Relaxed structures: InAs0.5625P0.3125Sb0.125/InAs on InAs(001)

Each layer is strained to the substrate's lattice, and an alloy is one quasirandom cell.

Bulk InAs0.5625P0.3125Sb0.125, strained in its (001) plane (9 As, 16 In, 5 P and 2 Sb atoms), relaxed in r2SCAN+rVV10:
32
Lattice="8.6069 0 0 0 8.6069 0 0 0 12.1369" pbc="T T T"
In 0.045 4.31 0.823
In 8.589 8.604 0.796
In 4.255 4.382 0.892
In 4.319 8.525 0.869
P 2.14 4.311 2.346
As 6.466 4.309 2.333
As 2.139 8.601 2.346
As 6.469 8.602 2.343
In 6.452 2.144 3.845
In 2.156 2.2 3.841
In 2.184 6.408 3.83
In 6.426 6.464 3.833
P 4.317 2.152 5.282
P 8.595 2.151 5.275
P 4.317 6.456 5.289
As 8.598 6.458 5.284
In 4.308 0.005 6.736
In 4.427 4.301 6.71
In 8.485 4.271 6.721
In 0 0.032 6.75
Sb 2.148 4.314 8.286
P 6.463 4.317 8.273
As 2.147 8.586 8.271
As 6.462 8.598 8.281
In 6.531 2.203 9.732
In 6.463 6.41 9.806
In 2.059 2.053 9.851
In 2.152 6.542 9.926
Sb 4.324 2.152 11.401
As 8.573 2.155 11.41
As 4.33 6.452 11.404
As 8.585 6.455 11.406

A superlattice of the two layers (37 As, 48 In, 9 P and 2 Sb atoms), relaxed in r2SCAN:
96
Lattice="8.6069 0 0 0 8.6069 0 0 0 36.4633" pbc="T T T"
In 0.027 0.003 0.795
In 4.28 0.016 0.768
In 0.053 4.3 0.85
In 4.257 4.286 0.822
As 2.167 0.013 2.344
As 6.444 0.016 2.262
P 2.168 4.287 2.332
As 6.445 4.287 2.306
In 6.452 2.129 3.829
In 2.212 6.403 3.798
In 6.4 6.477 3.769
In 2.16 2.2 3.853
As 8.59 6.46 5.224
P 4.326 2.149 5.287
P 8.591 2.148 5.272
P 4.326 6.458 5.282
In 4.31 0.001 6.74
In 8.606 0.019 6.735
In 4.429 4.303 6.71
In 8.486 4.285 6.702
Sb 2.144 4.317 8.29
P 6.469 4.322 8.269
As 2.143 8.581 8.272
As 6.468 8.594 8.283
In 6.53 2.206 9.733
In 6.462 6.409 9.813
In 2.054 2.047 9.861
In 2.152 6.545 9.944
Sb 4.327 2.148 11.417
As 8.564 2.152 11.424
As 4.336 6.456 11.424
As 8.578 6.458 11.422
In 0.041 4.311 12.976
In 4.342 8.524 13.041
In 8.565 8.604 12.96
In 4.254 4.383 13.05
P 2.133 4.317 14.499
As 6.466 4.315 14.501
As 2.133 8.598 14.483
As 6.473 8.597 14.564
In 2.151 2.191 15.977
In 6.452 2.172 16.045
In 2.165 6.42 15.983
In 6.434 6.436 16.054
P 4.283 2.164 17.447
P 0.016 2.165 17.452
As 0.016 6.445 17.512
P 4.281 6.445 17.462
In 4.286 0.007 18.878
In 0.013 0.062 18.936
In 4.293 4.299 18.901
In 0.006 4.245 18.96
As 6.438 0.014 20.423
As 6.437 4.291 20.446
As 2.166 0.014 20.452
As 2.166 4.29 20.464
In 2.168 2.15 21.996
In 6.438 2.146 21.98
In 2.153 6.458 21.968
In 6.453 6.461 21.952
As 4.307 2.15 23.531
As 8.603 2.15 23.498
As 4.307 6.458 23.497
As 8.603 6.457 23.49
In 4.305 4.312 25.039
In 8.606 4.305 25.026
In -0.001 8.605 25.029
In 4.305 8.598 25.042
As 2.149 4.306 26.564
As 6.459 4.306 26.564
As 2.149 8.604 26.564
As 6.459 8.604 26.564
In 2.152 2.15 28.094
In 6.456 2.151 28.09
In 2.151 6.456 28.097
In 6.458 6.456 28.094
As 4.307 2.149 29.624
As 8.605 2.149 29.622
As 4.307 6.458 29.623
As 8.605 6.458 29.625
In 4.308 4.304 31.149
In 8.604 4.304 31.146
In 8.6 -0.001 31.158
In 4.313 8.606 31.161
As 2.151 4.306 32.666
As 6.458 4.306 32.684
As 2.151 8.604 32.677
As 6.459 8.604 32.709
In 2.147 2.156 34.191
In 6.463 2.165 34.226
In 6.458 6.442 34.237
In 2.151 6.45 34.203
As 0.019 2.167 35.749
As 4.288 2.167 35.72
As 4.288 6.44 35.749
As 0.018 6.44 35.757
